Relaxed structures: P63/mmc Er(0001) on P-4m2 CdZnTe2(112) [zincblende (110)]

10 cells of Er(0001) on 2 of CdZnTe2(112), with [1-100] along [1-10]; the film is strained by +1.4% and +0.2% in the plane and −0.7% along its normal. The learned potential PET-MAD placed the film on the substrate, for up to three pairs of terminations. DFT then relaxed up to 6 Å on each side of the interface, with the rest of the substrate held and the rest of the film rigid, and the same atoms of each slab alone.

The interface (Cd20Er50Te40Zn20), relaxed in r2SCAN+rVV10:
130
Lattice="6.2657 0 0 0 17.8853 0 0 0 48" pbc="T T F"
Te 1.535 8.486 6.858
Te 1.535 17.429 6.858
Te 1.324 4.248 7.021
Te 1.324 13.191 7.021
Cd 2.679 1.925 7.672
Zn 2.688 6.335 7.71
Cd 2.679 10.868 7.672
Zn 2.688 15.277 7.71
Zn 0.023 4.149 9.302
Te 4.729 6.304 9.302
Cd 0.087 8.62 9.264
Zn 0.023 13.092 9.302
Te 4.729 15.247 9.302
Cd 0.087 17.563 9.264
Te 4.747 1.997 9.5
Te 4.747 10.94 9.5
Te 1.564 4.096 11.486
Te 1.564 13.039 11.486
Zn 3.133 1.951 11.601
Cd 3.133 6.422 11.601
Zn 3.133 10.894 11.601
Cd 3.133 15.365 11.601
Te 1.566 8.753 11.693
Te 1.566 17.695 11.693
Te 4.699 1.897 13.743
Te 4.699 10.84 13.743
Cd 0 4.228 13.836
Zn 0 8.699 13.836
Cd 0 13.17 13.836
Zn 0 17.642 13.836
Te 4.699 6.558 13.929
Te 4.699 15.5 13.929
Te 1.566 8.645 15.979
Te 1.566 17.588 15.979
Cd 3.133 2.033 16.071
Zn 3.133 6.504 16.071
Cd 3.133 10.975 16.071
Zn 3.133 15.447 16.071
Te 1.566 4.362 16.164
Te 1.566 13.305 16.164
Te 4.699 6.45 18.214
Te 4.699 15.393 18.214
Zn 0 4.309 18.307
Cd 0 8.78 18.307
Zn 0 13.251 18.307
Cd 0 17.723 18.307
Te 4.699 2.167 18.399
Te 4.699 11.11 18.399
Te 1.566 4.255 20.449
Te 1.566 13.198 20.449
Zn 3.133 2.114 20.542
Cd 3.133 6.585 20.542
Zn 3.133 11.056 20.542
Cd 3.133 15.528 20.542
Te 1.566 8.915 20.635
Te 1.566 17.858 20.635
Te 4.7 2.058 22.701
Te 4.71 10.994 22.664
Cd 6.238 13.336 22.743
Zn 6.233 17.799 22.739
Cd 6.262 4.386 22.786
Zn 0.004 8.855 22.764
Te 4.72 6.725 22.893
Te 4.688 15.657 22.877
Te 1.498 8.778 24.938
Cd 3.067 11.114 24.902
Zn 3.044 15.595 24.943
Te 1.508 17.744 24.876
Cd 3.182 2.13 25.07
Te 1.702 4.535 25.068
Zn 3.205 6.723 25.079
Te 1.5 13.45 25.074
Te 4.241 15.484 27.393
Te 4.501 6.793 27.474
Cd 0.891 9.892 27.48
Te 4.305 11.324 27.503
Cd 0.675 17.13 27.487
Te 4.544 2.1 27.599
Zn 0.469 13.478 27.571
Zn 2.007 4.45 27.684
Er 5.782 4.52 29.419
Er 2.887 13.459 29.457
Er 2.898 17.083 29.742
Er 5.992 8.091 29.789
Er 6.045 0.958 29.929
Er 2.745 6.279 29.883
Er 2.885 9.87 29.851
Er 6.16 11.642 29.89
Er 6.126 15.289 29.872
Er 2.758 2.774 29.954
Er 4.964 2.784 32.52
Er 4.939 6.283 32.471
Er 4.987 9.864 32.549
Er 1.896 11.717 32.532
Er 4.958 13.463 32.516
Er 1.883 15.23 32.494
Er 1.859 0.9 32.589
Er 1.737 4.526 32.597
Er 1.812 8.126 32.568
Er 4.964 17.049 32.562
Er 6.025 0.946 35.278
Er 2.892 2.734 35.278
Er 6.025 4.523 35.278
Er 2.892 6.311 35.278
Er 6.025 8.1 35.278
Er 2.892 9.889 35.278
Er 6.025 11.677 35.278
Er 2.892 13.466 35.278
Er 6.025 15.254 35.278
Er 2.892 17.043 35.278
Er 1.84 0.939 38.149
Er 4.973 2.727 38.149
Er 1.84 4.516 38.149
Er 4.973 6.304 38.149
Er 1.84 8.093 38.149
Er 4.973 9.881 38.149
Er 1.84 11.67 38.149
Er 4.973 13.458 38.149
Er 1.84 15.247 38.149
Er 4.973 17.035 38.149
Er 6.029 0.933 40.903
Er 2.896 2.721 40.903
Er 6.029 4.51 40.903
Er 2.896 6.298 40.903
Er 6.029 8.087 40.903
Er 2.896 9.876 40.903
Er 6.029 11.664 40.903
Er 2.896 13.452 40.903
Er 6.029 15.241 40.903
Er 2.896 17.03 40.903

The strained slab of P63/mmc Er(0001) alone (Er50), relaxed in r2SCAN+rVV10:
50
Lattice="6.2657 0 0 0 17.8853 0 0 0 25.6" pbc="T T F"
Er 6.09 0.962 7.363
Er 2.956 2.751 7.364
Er 6.09 4.54 7.365
Er 2.957 6.328 7.364
Er 6.09 8.117 7.364
Er 2.957 9.905 7.365
Er 6.09 11.694 7.366
Er 2.957 13.482 7.364
Er 6.09 15.271 7.364
Er 2.957 17.059 7.365
Er 1.888 0.963 10.053
Er 5.021 2.751 10.052
Er 1.888 4.54 10.053
Er 5.021 6.328 10.053
Er 1.888 8.117 10.053
Er 5.021 9.905 10.053
Er 1.888 11.694 10.053
Er 5.021 13.482 10.053
Er 1.888 15.271 10.053
Er 5.021 17.06 10.053
Er 6.076 0.963 12.811
Er 2.943 2.752 12.811
Er 6.076 4.54 12.811
Er 2.943 6.329 12.811
Er 6.076 8.117 12.811
Er 2.943 9.906 12.811
Er 6.076 11.695 12.811
Er 2.943 13.483 12.811
Er 6.076 15.272 12.811
Er 2.943 17.06 12.811
Er 1.89 0.956 15.681
Er 5.023 2.745 15.681
Er 1.89 4.533 15.681
Er 5.023 6.322 15.681
Er 1.89 8.11 15.681
Er 5.023 9.899 15.681
Er 1.89 11.687 15.681
Er 5.023 13.476 15.681
Er 1.89 15.264 15.681
Er 5.023 17.053 15.681
Er 6.079 0.95 18.435
Er 2.946 2.739 18.435
Er 6.079 4.527 18.435
Er 2.946 6.316 18.435
Er 6.079 8.104 18.435
Er 2.946 9.893 18.435
Er 6.079 11.681 18.435
Er 2.946 13.47 18.435
Er 6.079 15.259 18.435
Er 2.946 17.047 18.435
